Relaxed point defects in InGa7Sb8 (F-43m)

Each is one defect in a periodic cell, named by the atoms that it adds and removes. Nearby atoms may have rearranged, and its site needn't be the most stable one. Unless it was free, the lattice is the bulk crystal's, which may come from another functional.

One interstitial H atom (Ga28HIn4Sb32, charge +1), loosely relaxed in r2SCAN+rVV10:
65
Lattice="0 12.3171 0 -12.3171 0 0 0 0 12.3171" pbc="T T T"
Ga -6.166 0.024 0.002
In -12.273 0.056 0.005
Ga -3.082 9.271 0.007
Sb -7.704 1.562 1.543
Sb -10.732 4.713 1.477
Sb -1.554 7.72 1.544
Sb -4.622 10.808 1.539
Sb -1.651 1.59 1.55
Sb -4.566 4.6 1.588
Sb -7.74 7.788 1.582
Sb -10.729 10.744 1.6
Ga -0.246 3.386 2.806
Ga -3.105 0.023 3.103
Ga -6.168 3.115 3.057
Ga -9.219 6.212 3.086
Ga -3.088 6.187 3.091
Ga -6.121 9.236 3.074
Ga -0.019 9.265 3.071
Ga -9.128 12.228 3.062
H -11.46 2.25 3.666
Sb -4.582 1.637 4.558
Sb -7.695 4.647 4.606
Sb -1.613 4.628 4.631
Sb -4.617 7.707 4.629
Sb -10.717 7.803 4.55
Sb -7.678 10.691 4.605
Sb -1.564 10.785 4.618
Sb -10.567 1.307 4.836
In -6.126 0.034 6.172
Ga -9.186 3.148 6.209
Ga -3.105 3.086 6.177
In -12.273 6.226 6.169
Ga -6.167 6.181 6.163
Ga -9.234 9.256 6.175
Ga -3.093 9.251 6.172
Ga -0.085 12.277 6.228
Sb -1.568 1.563 7.727
Sb -4.63 4.644 7.703
Sb -7.703 7.71 7.707
Sb -10.777 10.785 7.722
Sb -7.731 1.609 7.77
Sb -10.735 4.593 7.766
Sb -1.589 7.779 7.759
Sb -4.561 10.744 7.769
Ga -9.234 0.019 9.243
Ga -6.15 3.103 9.248
Ga -0.021 3.11 9.24
Ga -3.085 6.185 9.229
Ga -6.175 9.264 9.235
Ga -3.078 0.002 9.27
Ga -9.23 6.173 9.25
Ga -0.014 9.263 9.262
Sb -10.717 1.635 10.704
Sb -7.731 4.597 10.736
Sb -4.558 7.795 10.712
Sb -4.632 1.554 10.775
Sb -1.554 4.649 10.774
Sb -10.769 7.73 10.767
Sb -7.701 10.801 10.783
Sb -1.57 10.76 10.765
Ga -9.224 3.095 12.299
Ga -3.114 3.111 12.285
In -6.137 6.209 12.309
Ga -0.023 6.219 12.284
Ga -9.244 9.267 12.312

One interstitial H atom (Ga28HIn4Sb32, charge -1), loosely relaxed in r2SCAN+rVV10:
65
Lattice="0 12.3171 0 -12.3171 0 0 0 0 12.3171" pbc="T T T"
Ga -6.154 0.003 0.012
Ga -9.227 3.05 0.047
Ga -3.106 9.245 0.047
Sb -10.775 4.623 1.525
Sb -1.53 7.7 1.525
Sb -7.707 1.495 1.586
Sb -1.588 1.592 1.576
Sb -4.57 4.573 1.574
Sb -7.709 7.774 1.561
Sb -10.706 10.771 1.555
Sb -4.661 10.767 1.584
Ga -9.198 6.156 3.018
Ga -12.31 9.275 3.018
Ga -3.081 0.001 3.068
Ga -6.151 3.072 3.069
Ga -0.004 3.09 3.068
Ga -3.075 6.162 3.063
Ga -6.25 9.301 3.169
Ga -9.184 12.229 3.167
Sb -10.748 7.722 4.448
Sb -10.758 1.554 4.591
Sb -4.591 1.561 4.573
Sb -1.639 4.528 4.564
Sb -7.68 4.633 4.603
Sb -4.61 7.721 4.592
Sb -1.52 10.792 4.603
Sb -7.997 10.486 4.774
In -6.259 12.222 6.039
Ga 0 0.048 6.138
Ga -9.222 3.085 6.143
Ga -6.108 6.155 6.138
In -0.002 6.159 6.083
Ga -3.073 9.255 6.142
Ga -3.112 3.047 6.18
Ga -9.724 8.748 6.653
H -10.64 7.833 7.561
Sb -7.699 1.602 7.707
Sb -1.529 1.557 7.701
Sb -10.704 4.599 7.709
Sb -4.6 4.629 7.704
Sb -1.557 7.776 7.709
Sb -4.559 10.779 7.702
Sb -7.584 7.65 7.755
Sb -10.822 10.888 7.754
Ga -3.076 0.019 9.233
Ga -9.197 0.056 9.228
Ga -12.286 3.116 9.206
Ga -6.142 3.086 9.236
Ga -9.199 6.152 9.238
Ga -3.038 6.191 9.205
Ga -6.096 9.274 9.227
Ga -0.005 9.28 9.241
Sb -10.701 1.629 10.712
Sb -7.756 4.528 10.747
Sb -10.751 7.725 10.748
Sb -4.528 7.77 10.714
Sb -1.635 10.722 10.747
Sb -4.614 1.545 10.784
Sb -1.519 4.64 10.76
Sb -7.678 10.792 10.758
In -12.315 0.025 12.265
Ga -3.063 3.097 12.301
Ga -12.286 6.188 12.287
In -6.14 6.167 12.269
Ga -9.225 9.252 12.302

One interstitial Mg atom (Ga56In8MgSb64, charge +2), relaxed in r2SCAN+rVV10:
129
Lattice="-12.3171 0 12.3171 0 12.3171 12.3171 -12.3171 12.3171 0" pbc="T T T"
Ga -3.082 3.081 0.008
In -6.155 6.148 0.009
Ga -9.236 9.234 0.001
In -12.32 12.315 0.006
Sb -1.591 1.591 1.592
Sb -4.564 4.562 1.601
Sb -7.748 7.748 1.589
Sb -10.725 10.722 1.588
Ga -3.082 0.01 3.081
Ga -6.163 3.083 3.084
Ga -0.007 3.082 3.082
Ga -9.228 6.158 3.08
Ga -3.085 6.165 3.084
Ga -6.155 9.231 3.079
Ga -12.306 9.26 3.102
Ga -9.26 12.307 3.1
Sb -4.569 1.596 4.567
Sb -7.696 4.621 4.622
Sb -1.6 4.564 4.564
Sb -10.719 7.75 4.562
Sb -4.624 7.695 4.623
Sb -7.751 10.719 4.559
Sb -13.861 10.789 4.618
Sb -10.789 13.859 4.619
In -6.154 0.003 6.156
Ga -9.226 3.082 6.155
Ga -3.084 3.083 6.161
In -0.007 6.148 6.157
In -12.291 6.185 6.189
Ga -6.16 6.16 6.159
Ga -9.24 9.242 6.167
Ga -3.08 9.23 6.155
Ga -15.369 9.259 6.184
Ga -12.323 12.324 6.167
In -6.182 12.293 6.184
Ga -9.254 15.371 6.182
Sb -7.748 1.589 7.748
Sb -4.622 4.621 7.693
Sb -7.698 7.698 7.693
Sb -1.588 7.748 7.747
Sb -10.783 10.78 7.696
Sb -13.862 13.862 7.696
Sb -10.713 4.56 7.754
Sb -13.895 7.762 7.761
Sb -16.885 10.731 7.753
Sb -4.56 10.717 7.752
Sb -7.758 13.896 7.758
Sb -10.728 16.884 7.752
Ga -9.233 0.003 9.234
Ga -6.155 3.083 9.225
Ga -9.24 6.178 9.237
Ga -3.081 6.159 9.226
Ga -6.172 9.242 9.238
Ga -0.001 9.235 9.235
Ga -15.392 12.329 9.237
Ga -9.25 12.308 9.248
Ga -12.324 15.394 9.237
Ga -12.301 3.104 9.261
Ga -15.368 6.187 9.258
Ga -18.461 9.26 9.259
Ga -12.307 9.253 9.25
Ga -3.099 12.305 9.26
Ga -6.181 15.37 9.255
Ga -9.261 18.466 9.261
Sb -10.727 1.58 10.728
Sb -7.753 4.563 10.71
Sb -16.89 7.748 10.733
Sb -4.565 7.751 10.714
Sb -13.919 10.726 10.723
Sb -1.586 10.723 10.726
Sb -10.727 13.914 10.726
Sb -7.751 16.885 10.728
Sb -13.86 4.615 10.788
Sb -10.787 7.695 10.783
Sb -20.027 10.777 10.778
Sb -7.7 10.781 10.783
Sb -16.945 13.859 10.77
Sb -4.618 13.857 10.789
Sb -13.861 16.942 10.769
Sb -10.785 20.022 10.783
Ga -9.26 3.106 12.299
Ga -12.324 6.167 12.324
In -6.188 6.186 12.29
Ga -15.392 9.237 12.322
Ga -9.253 9.252 12.304
Ga -3.105 9.26 12.302
Ga -18.46 12.302 12.299
In -12.303 12.302 12.304
Ga -6.169 12.323 12.322
Ga -15.37 15.372 12.293
Ga -9.238 15.394 12.322
Ga -12.304 18.461 12.302
Sb -20.073 13.807 13.8
Sb -13.811 20.072 13.806
Sb -10.787 4.616 13.859
Sb -13.863 7.696 13.862
Sb -7.762 7.763 13.893
Sb -10.724 10.725 13.919
Sb -16.941 10.771 13.858
Sb -4.618 10.789 13.859
Sb -13.896 13.9 13.895
Sb -7.698 13.862 13.861
Sb -16.887 16.89 13.872
Sb -10.771 16.941 13.858
Ga -18.556 15.319 15.313
Ga -15.32 18.56 15.318
Ga -9.257 6.188 15.367
Ga -12.324 9.237 15.392
Ga -6.186 9.261 15.367
Ga -15.366 12.298 15.366
Ga -9.239 12.33 15.392
Ga -12.295 15.372 15.368
Sb -10.734 7.748 16.888
Sb -7.754 10.733 16.884
Sb -13.859 10.77 16.941
Sb -16.886 13.874 16.885
Sb -10.772 13.86 16.944
Sb -20.05 16.941 16.932
Mg -16.945 16.944 16.944
Sb -13.873 16.891 16.885
Sb -16.94 20.053 16.937
Ga -9.259 9.26 18.459
Ga -12.298 12.3 18.459
Ga -15.312 15.318 18.556
Ga -18.558 18.559 18.559
Sb -10.777 10.777 20.027
Sb -16.932 16.939 20.05
Sb -13.8 13.804 20.073
Sb -20.069 20.069 20.067

One interstitial F atom (FGa28In4Sb32, charge -1), loosely relaxed in r2SCAN+rVV10:
65
Lattice="0 12.3171 0 -12.3171 0 0 0 0 12.3171" pbc="T T T"
Ga -6.143 0.014 0.024
Ga -9.201 3.091 0.034
Ga -3.057 3.102 0.018
Ga -12.291 6.184 0.022
Ga -9.222 9.255 0.026
Ga -3.067 9.273 0.034
Sb -10.764 4.621 1.55
Sb -7.69 1.53 1.581
Sb -1.571 1.584 1.587
Sb -4.574 4.586 1.587
Sb -1.536 7.712 1.55
Sb -7.706 7.758 1.579
Sb -10.718 10.771 1.579
Sb -4.626 10.784 1.581
Ga -9.201 6.163 3.048
Ga -12.31 9.273 3.049
Ga -3.064 0.011 3.094
Ga -12.312 3.087 3.081
Ga -6.146 3.094 3.093
Ga -3.069 6.163 3.08
Ga -6.195 9.274 3.133
Ga -9.199 12.279 3.134
Sb -10.725 7.748 4.48
Sb -10.755 1.56 4.612
Sb -4.561 1.597 4.585
Sb -7.684 4.638 4.636
Sb -1.595 4.563 4.575
Sb -4.597 7.72 4.612
Sb -1.52 10.791 4.635
Sb -7.89 10.583 4.685
In -12.277 6.195 6.135
In -6.205 12.266 6.075
Ga 0.001 0.061 6.157
Ga -9.216 3.076 6.177
Ga -3.073 3.086 6.182
Ga -6.098 6.16 6.157
Ga -3.078 9.257 6.177
Ga -9.479 8.997 6.441
Sb -7.696 1.592 7.74
Sb -1.533 1.564 7.725
Sb -10.722 4.566 7.731
Sb -4.594 4.625 7.726
Sb -7.578 7.686 7.736
Sb -1.589 7.749 7.731
F -10.657 7.816 7.665
Sb -4.563 10.776 7.74
Sb -10.792 10.898 7.737
Ga -12.29 3.103 9.249
Ga -9.275 6.236 9.173
Ga -3.055 6.184 9.249
Ga -12.238 9.198 9.174
Ga -3.063 0.012 9.261
Ga -9.202 0.053 9.259
Ga -6.146 3.093 9.26
Ga -6.103 9.272 9.259
Sb -10.697 1.628 10.749
Sb -7.787 4.576 10.696
Sb -1.58 10.688 10.697
Sb -4.602 1.556 10.802
Sb -1.515 4.642 10.794
Sb -10.756 7.718 10.813
Sb -4.531 7.776 10.75
Sb -7.68 10.793 10.79
In -0.007 0 12.263
In -6.16 6.15 12.263

One interstitial F atom (FGa56In8Sb64, charge +1), loosely relaxed in r2SCAN+rVV10:
129
Lattice="-12.3171 0 12.3171 0 12.3171 12.3171 -12.3171 12.3171 0" pbc="T T T"
Sb -1.613 1.566 1.57
Sb -4.565 4.563 1.598
Sb -7.749 7.749 1.591
Sb -10.748 10.695 1.578
Ga -6.167 3.084 3.082
Ga -0.041 3.057 3.068
Ga -9.236 6.159 3.079
Ga -3.086 6.167 3.085
Ga -6.156 9.234 3.082
Ga -9.266 12.273 3.072
Sb -4.568 1.593 4.564
Sb -7.702 4.621 4.621
Sb -1.605 4.556 4.561
Sb -4.626 7.694 4.625
Sb -10.727 7.752 4.564
Sb -13.891 10.746 4.617
Sb -7.761 10.712 4.563
Sb -10.91 13.726 4.584
Ga -9.412 15.216 6.144
Ga -9.236 3.083 6.158
Ga -3.087 3.078 6.167
In -0.015 6.142 6.15
In -12.303 6.166 6.17
Ga -6.162 6.157 6.162
Ga -15.402 9.233 6.175
Ga -9.244 9.235 6.167
Ga -3.082 9.236 6.153
Ga -12.395 12.245 6.197
In -18.461 12.322 6.168
In -6.166 12.292 6.152
Sb -7.747 1.592 7.749
Sb -4.623 4.616 7.7
Sb -7.702 7.695 7.698
Sb -1.591 7.745 7.743
Sb -10.772 10.775 7.708
Sb -13.865 13.861 7.708
Sb -7.738 13.921 7.721
Sb -10.709 16.885 7.723
Sb -10.721 4.564 7.759
Sb -13.893 7.758 7.763
Sb -16.876 10.735 7.769
Sb -4.566 10.719 7.751
Ga -9.233 0.001 9.236
Ga -12.324 3.087 9.243
Ga -9.244 6.171 9.241
Ga -3.082 6.157 9.231
Ga -6.17 9.24 9.234
Ga -9.234 12.335 9.227
Ga -3.089 12.324 9.237
Ga -18.475 15.395 9.24
Ga -12.312 15.406 9.23
Ga -12.317 21.548 9.234
Ga -15.314 6.197 9.335
Ga -12.308 9.248 9.255
Ga -18.452 9.313 9.323
Ga -15.395 12.333 9.257
Sb -10.737 1.581 10.72
Sb -7.761 4.561 10.719
Sb -4.569 7.751 10.717
Sb -13.908 10.731 10.734
Sb -1.601 10.717 10.714
Sb -10.724 13.917 10.72
Sb -7.748 16.887 10.735
Sb -13.828 4.611 10.823
Sb -10.781 7.694 10.791
Sb -16.866 7.774 10.765
Sb -20.03 10.804 10.819
Sb -7.703 10.785 10.766
Sb -16.947 13.858 10.79
Sb -4.636 13.859 10.764
Sb -13.856 16.937 10.765
Sb -10.783 19.996 10.763
Ga -9.25 3.074 12.304
In -18.467 6.161 12.324
Ga -12.324 6.173 12.333
In -6.161 6.151 12.293
Ga -3.086 9.237 12.316
Ga -9.245 9.255 12.306
Ga -18.463 12.306 12.328
In -12.31 12.323 12.316
Ga -6.167 12.322 12.311
In -0.005 12.302 12.308
Ga -15.386 15.395 12.305
Ga -9.242 15.398 12.323
Ga -3.096 15.393 12.312
Ga -12.319 18.468 12.311
Ga -9.248 21.534 12.311
Ga -15.379 9.262 12.355
Sb -10.812 4.592 13.84
Sb -4.628 10.775 13.846
Sb -20.051 13.817 13.835
Sb -13.865 20.005 13.845
Sb -13.849 7.704 13.882
Sb -7.737 7.76 13.885
Sb -10.72 10.732 13.914
Sb -16.929 10.79 13.887
Sb -13.904 13.916 13.908
Sb -7.696 13.861 13.853
Sb -16.877 16.895 13.894
Sb -10.776 16.94 13.857
Ga -9.318 6.232 15.312
Ga -18.416 15.308 15.309
Ga -12.313 9.256 15.406
Ga -6.182 9.267 15.395
Ga -15.383 12.335 15.412
Ga -9.242 12.339 15.395
Ga -3.094 12.307 15.397
Ga -12.307 15.398 15.395
Ga -15.376 18.46 15.399
Ga -12.337 21.54 15.398
Sb -20.404 16.552 16.561
Sb -10.729 7.759 16.912
Sb -13.855 10.782 16.948
Sb -7.752 10.75 16.886
Sb -16.878 13.913 16.921
Sb -10.781 13.86 16.944
Sb -13.89 16.889 16.889
Sb -16.923 20.039 16.902
F -19.418 17.467 18.122
Ga -9.22 9.266 18.481
Ga -12.315 12.323 18.483
Ga -15.373 15.427 18.491
Ga -18.162 18.79 18.844
Sb -10.779 10.777 20.022
Sb -13.859 13.856 20.023
Sb -16.81 16.952 20.137
Sb -20.014 20.13 20.121
Ga -18.482 15.426 21.55
Ga -21.536 18.467 21.554

One interstitial O atom (Ga28In4OSb32, charge -2), loosely relaxed in r2SCAN+rVV10:
65
Lattice="0 12.3171 0 -12.3171 0 0 0 0 12.3171" pbc="T T T"
Ga -9.145 3.123 0.018
Ga -3.075 3.089 0.029
Ga -3.035 9.333 0.017
Ga -6.161 12.316 0.025
Ga -0.018 6.139 0.061
Ga -9.212 9.266 0.087
Sb -7.692 1.527 1.588
Sb -1.572 1.537 1.552
Sb -10.757 4.609 1.558
Sb -4.624 4.593 1.552
Sb -7.679 7.73 1.575
Sb -1.548 7.72 1.556
Sb -10.749 10.8 1.572
Sb -4.633 10.784 1.589
Ga -12.307 3.044 3.04
Ga -3.113 6.174 3.04
Ga -3.08 0.016 3.103
Ga -6.144 3.083 3.101
Ga -9.214 6.178 3.057
Ga -12.295 9.262 3.055
Ga -6.201 9.272 3.135
Ga -9.205 12.276 3.132
Sb -1.653 4.507 4.485
Sb -10.737 7.739 4.514
Sb -10.754 1.561 4.608
Sb -4.575 1.588 4.613
Sb -7.692 4.632 4.636
Sb -4.596 7.723 4.609
Sb -1.525 10.785 4.634
Sb -7.947 10.531 4.679
In -6.253 12.225 6.046
Ga -0.029 0.093 6.142
Ga -6.064 6.129 6.14
In -0.037 6.121 6.053
Ga -9.215 3.065 6.185
Ga -3.075 3.085 6.199
Ga -3.093 9.264 6.185
Ga -9.532 8.942 6.545
Sb -7.679 1.586 7.738
Sb -1.558 1.555 7.744
Sb -10.787 4.53 7.689
Sb -4.605 4.602 7.745
Sb -7.487 7.691 7.707
Sb -1.628 7.689 7.688
Sb -4.573 10.799 7.738
Sb -10.787 10.983 7.711
O -10.615 7.849 7.8
Ga -9.57 6.547 8.879
Ga -11.918 8.888 8.877
Ga -9.207 0.089 9.271
Ga -12.291 3.068 9.264
Ga -6.178 3.099 9.305
Ga -3.086 6.183 9.264
Ga -6.067 9.268 9.269
Ga -3.059 12.299 9.306
Sb -7.925 4.624 10.544
Sb -1.535 10.548 10.541
Sb -4.615 1.545 10.812
Sb -10.701 1.624 10.797
Sb -1.533 4.624 10.792
Sb -4.532 7.775 10.795
Sb -7.699 10.773 10.783
Sb -10.769 7.697 10.949
In -6.247 6.085 12.165
In -0.081 12.23 12.165

One interstitial O atom (Ga28In4OSb32), loosely relaxed in r2SCAN+rVV10:
65
Lattice="0 12.3171 0 -12.3171 0 0 0 0 12.3171" pbc="T T T"
Ga -3.097 3.048 0.016
Ga -9.203 3.129 0.094
Ga -3.118 9.201 0.08
Sb -7.683 1.5 1.539
Sb -1.534 7.649 1.539
Sb -1.608 1.569 1.616
Sb -10.78 4.635 1.579
Sb -4.579 4.551 1.594
Sb -7.76 7.717 1.581
Sb -10.742 10.709 1.57
Sb -4.65 10.754 1.556
Ga -6.151 3.039 3.075
Ga -0.015 3.076 3.086
Ga -9.235 6.146 3.105
Ga -3.078 6.127 3.087
Ga -6.162 9.203 3.061
Ga -0.015 9.22 3.051
Ga -9.251 12.294 3.053
Ga -3.105 12.289 3.086
Sb -7.733 10.712 4.516
Sb -10.766 1.534 4.596
Sb -4.559 1.576 4.59
Sb -1.598 4.546 4.599
Sb -7.691 4.571 4.612
Sb -4.625 7.66 4.615
Sb -10.732 7.75 4.553
Sb -1.561 10.731 4.604
Ga -8.98 8.998 6.033
Ga -6.049 5.999 6.142
Ga -12.312 12.288 6.081
In -6.174 12.292 6.149
Ga -3.029 3.006 6.194
Ga -9.238 3.058 6.166
In -12.305 6.164 6.159
Ga -3.101 9.206 6.162
O -9.596 9.747 7.598
Sb -1.494 1.468 7.728
Sb -4.558 4.519 7.733
Sb -10.732 4.551 7.747
Sb -7.55 7.518 7.668
Sb -4.581 10.706 7.748
Sb -7.778 1.554 7.762
Sb -1.619 7.722 7.761
Sb -11.038 11.001 8.029
Ga -9.243 6.162 9.208
Ga -6.188 9.204 9.2
Ga -6.19 3.05 9.25
Ga -0.013 3.092 9.252
Ga -3.097 6.137 9.266
Ga -0.161 9.224 9.349
Ga -3.111 12.299 9.255
Ga -9.29 0.126 9.38
Sb -7.774 4.565 10.726
Sb -10.794 7.704 10.749
Sb -4.57 7.771 10.729
Sb -7.745 10.742 10.736
Sb -4.649 1.516 10.792
Sb -10.739 1.714 10.841
Sb -1.559 4.601 10.799
Sb -1.694 10.724 10.826
In -0.008 0.01 12.309
Ga -12.295 6.142 12.296
In -6.148 6.148 12.291
Ga -9.251 9.213 12.311
Ga -6.187 12.252 12.29

One interstitial Ni atom (Ga56In8NiSb64), relaxed in r2SCAN+rVV10:
129
Lattice="-12.3171 0 12.3171 0 12.3171 12.3171 -12.3171 12.3171 0" pbc="T T T"
Sb -1.58 1.594 1.595
Sb -4.556 4.57 1.603
Sb -7.738 7.751 1.586
Sb -10.717 10.728 1.598
Ga -6.154 3.089 3.09
Ga -9.216 6.177 3.091
Ga -12.308 9.255 3.092
Ga -15.385 12.325 3.09
Sb -7.768 10.708 4.541
Sb -4.562 1.595 4.576
Sb -7.684 4.63 4.632
Sb -1.589 4.568 4.568
Sb -4.607 7.706 4.633
Sb -10.721 7.755 4.579
Sb -13.844 10.791 4.633
Sb -10.769 13.867 4.633
In -6.186 12.271 6.146
Ga -9.217 3.09 6.171
In -12.307 6.152 6.163
Ga -6.141 6.165 6.17
Ga -9.234 9.24 6.177
Ga -15.383 9.254 6.169
Ga -12.303 12.327 6.17
Ga -15.39 15.402 6.17
In -12.309 18.471 6.161
Sb -7.738 1.585 7.749
Sb -4.604 4.624 7.712
Sb -7.678 7.706 7.707
Sb -1.584 7.748 7.748
Sb -10.762 10.79 7.714
Sb -13.843 13.865 7.704
Sb -7.728 13.912 7.745
Sb -10.711 4.572 7.764
Sb -13.894 7.753 7.752
Sb -16.88 10.726 7.758
Sb -4.555 10.734 7.756
Sb -10.721 16.882 7.758
Ga -9.231 6.181 9.244
Ga -12.299 9.238 9.24
Ga -15.397 12.334 9.229
Ga -9.218 12.333 9.246
Ga -18.463 15.392 9.232
Ga -9.239 18.483 9.241
Ga -12.314 21.555 9.239
Ga -12.307 3.092 9.258
Ga -15.383 6.179 9.259
Ga -6.148 9.25 9.252
Ga -12.322 15.406 9.257
Ga -15.38 18.476 9.256
Sb -10.723 1.59 10.736
Sb -7.764 4.542 10.709
Sb -4.561 7.747 10.738
Sb -16.887 7.755 10.736
Sb -13.934 10.706 10.704
Sb -1.598 10.722 10.723
Sb -10.719 13.914 10.734
Sb -7.754 16.877 10.722
Sb -13.845 4.633 10.793
Sb -10.766 7.706 10.797
Sb -20.026 10.769 10.773
Sb -7.688 10.785 10.786
Sb -16.94 13.846 10.775
Sb -4.612 13.863 10.793
Sb -13.868 16.922 10.816
Sb -10.785 20.008 10.782
Ga -15.384 3.089 12.323
In -6.181 6.135 12.284
Ga -12.303 6.166 12.334
Ga -15.399 9.232 12.333
Ga -9.218 9.245 12.329
Ga -18.477 12.309 12.313
In -12.308 12.262 12.269
Ga -6.149 12.321 12.326
Ga -21.558 15.394 12.333
Ga -15.406 15.363 12.341
Ga -9.232 15.399 12.333
Ga -12.316 18.473 12.334
In -6.154 18.463 12.317
Ga -15.395 21.559 12.332
Ga -9.242 21.551 12.315
In -12.316 24.625 12.319
Sb -10.763 4.626 13.872
Sb -13.843 7.706 13.867
Sb -7.729 7.742 13.91
Sb -10.715 10.73 13.919
Sb -16.941 10.771 13.855
Sb -4.609 10.786 13.87
Sb -20.01 13.849 13.852
Sb -13.793 13.919 13.921
Sb -7.683 13.862 13.863
Sb -16.855 16.958 13.94
Sb -10.748 16.957 13.872
Sb -13.837 20.034 13.868
Ni -16.202 14.518 14.555
Ga -15.389 6.174 15.404
Ga -18.463 9.23 15.395
Ga -12.32 9.259 15.41
Ga -21.56 12.338 15.396
Ga -15.41 12.343 15.368
Ga -9.23 12.334 15.4
Ga -24.623 15.402 15.403
Ga -18.451 15.376 15.379
Ga -12.265 15.43 15.427
Ga -21.535 18.479 15.41
Ga -15.365 18.526 15.432
Ga -18.463 21.558 15.4
Sb -10.725 7.753 16.888
Sb -7.754 10.72 16.879
Sb -13.87 10.819 16.922
Sb -19.983 16.925 16.927
Sb -13.904 16.886 16.885
Sb -16.864 13.932 16.974
Sb -10.754 13.866 16.957
Sb -16.928 20.035 16.96
Ga -15.38 9.258 18.474
Ga -12.318 12.334 18.476
Ga -21.535 15.408 18.476
Ga -15.369 15.435 18.525
Ga -18.464 18.474 18.479
Ga -21.556 21.557 18.485
In -18.47 24.624 18.472
Sb -10.785 10.781 20.014
Sb -13.839 13.87 20.035
Sb -16.923 16.96 20.045
Sb -20.014 20.007 20.013
Ga -15.393 12.336 21.562
Ga -9.24 12.318 21.553
Ga -18.461 15.4 21.561
Ga -18.481 21.553 21.554

One interstitial Ni atom (Ga56In8NiSb64, charge +1, atomic moments summing to 0.7 μB), relaxed in r2SCAN+rVV10:
129
Lattice="-12.3171 0 12.3171 0 12.3171 12.3171 -12.3171 12.3171 0" pbc="T T T"
In -6.155 6.148 0.007
Sb -1.587 1.585 1.588
Sb -4.559 4.558 1.592
Sb -7.75 7.748 1.594
Sb -10.723 10.723 1.594
Ga -12.312 15.389 3.076
Sb -4.564 1.585 4.563
Sb -7.69 4.611 4.616
Sb -1.59 4.56 4.56
Sb -10.723 7.747 4.558
Sb -4.613 7.687 4.614
Sb -7.739 10.731 4.554
Sb -13.856 10.767 4.616
Sb -10.776 13.847 4.612
Ga -12.309 12.303 6.148
Ga -9.25 15.395 6.148
In -12.308 6.197 6.212
Ga -6.154 6.153 6.154
Ga -9.228 9.231 6.157
In -6.197 12.313 6.203
Ga -15.391 15.387 6.156
In -12.321 18.464 6.158
Sb -10.718 4.557 7.747
Sb -4.615 4.61 7.689
Sb -7.69 7.691 7.689
Sb -16.886 10.717 7.749
Sb -4.554 10.727 7.743
Sb -10.767 10.769 7.686
Sb -13.845 13.842 7.68
Sb -7.75 1.588 7.751
Sb -1.593 7.747 7.751
Sb -13.926 7.767 7.764
Sb -7.759 13.938 7.76
Sb -10.725 16.882 7.75
Ga -9.23 6.157 9.23
Ga -18.482 9.238 9.247
Ga -12.299 9.234 9.238
Ga -6.158 9.231 9.229
Ga -15.385 12.305 9.217
Ga -9.232 12.3 9.233
Ga -18.466 15.391 9.232
Ga -12.312 15.378 9.223
Ga -15.397 18.46 9.233
Ga -9.245 18.475 9.246
Ga -12.318 21.548 9.243
Ga -15.394 6.152 9.252
Ga -6.146 15.395 9.25
Sb -10.724 1.592 10.724
Sb -7.744 4.56 10.719
Sb -16.887 7.745 10.729
Sb -4.559 7.747 10.721
Sb -13.9 10.719 10.715
Sb -1.592 10.724 10.724
Sb -10.718 13.9 10.717
Sb -7.746 16.885 10.725
Sb -13.852 4.609 10.775
Sb -10.771 7.683 10.772
Sb -20.019 10.778 10.787
Sb -7.686 10.77 10.769
Sb -16.934 13.827 10.751
Sb -4.611 13.847 10.777
Sb -13.843 16.923 10.757
Sb -10.786 20.009 10.788
Ga -12.308 6.143 12.31
In -6.206 6.199 12.309
Ga -15.383 9.221 12.309
Ga -9.236 9.233 12.3
Ga -18.466 12.312 12.32
In -12.303 12.298 12.307
Ga -6.147 12.303 12.311
Ga -15.368 15.346 12.264
Ga -21.546 15.391 12.322
Ga -9.221 15.379 12.31
Ga -3.075 15.389 12.312
Ga -12.318 18.449 12.32
Ga -15.394 21.542 12.325
Ga -9.242 21.548 12.319
In -12.313 24.625 12.316
Sb -13.843 7.683 13.843
Sb -16.927 10.755 13.839
Sb -7.681 13.842 13.845
Sb -16.86 16.87 13.808
Sb -10.756 16.922 13.843
Sb -10.772 4.608 13.854
Sb -7.763 7.765 13.927
Sb -10.714 10.716 13.903
Sb -4.613 10.766 13.855
Sb -19.981 13.873 13.862
Sb -13.895 13.898 13.896
Sb -13.864 19.981 13.86
Ga -15.388 6.158 15.389
Ga -9.249 6.151 15.396
Ga -18.464 9.229 15.395
Ga -12.309 9.221 15.384
Ga -21.545 12.327 15.392
Ga -15.361 12.266 15.363
Ga -9.216 12.305 15.385
Ga -12.264 15.348 15.369
Ga -18.474 15.42 15.431
Ga -6.158 15.387 15.391
Ga -15.418 18.475 15.423
Ga -9.233 18.461 15.397
Ga -12.329 21.542 15.396
Ga -18.468 21.558 15.399
Ga -15.393 24.623 15.393
Ni -16.191 16.228 16.185
Sb -10.729 7.744 16.887
Sb -7.747 10.718 16.887
Sb -13.838 10.756 16.93
Sb -16.86 13.838 16.858
Sb -10.751 13.828 16.934
Sb -13.808 16.873 16.86
Sb -20.027 16.952 16.945
Sb -16.95 20.022 16.951
Ga -15.393 9.229 18.465
Ga -9.246 9.238 18.482
Ga -12.319 12.314 18.468
Ga -15.428 15.423 18.473
Ga -9.231 15.39 18.467
Ga -18.487 18.482 18.489
Ga -15.4 21.558 18.469
In -18.473 24.628 18.475
Sb -10.787 10.777 20.019
Sb -13.865 13.873 19.982
Sb -16.942 16.953 20.027
Sb -20.027 20.022 20.027
Ga -15.391 12.326 21.545
Ga -12.324 15.39 21.547
Ga -21.557 24.627 21.557
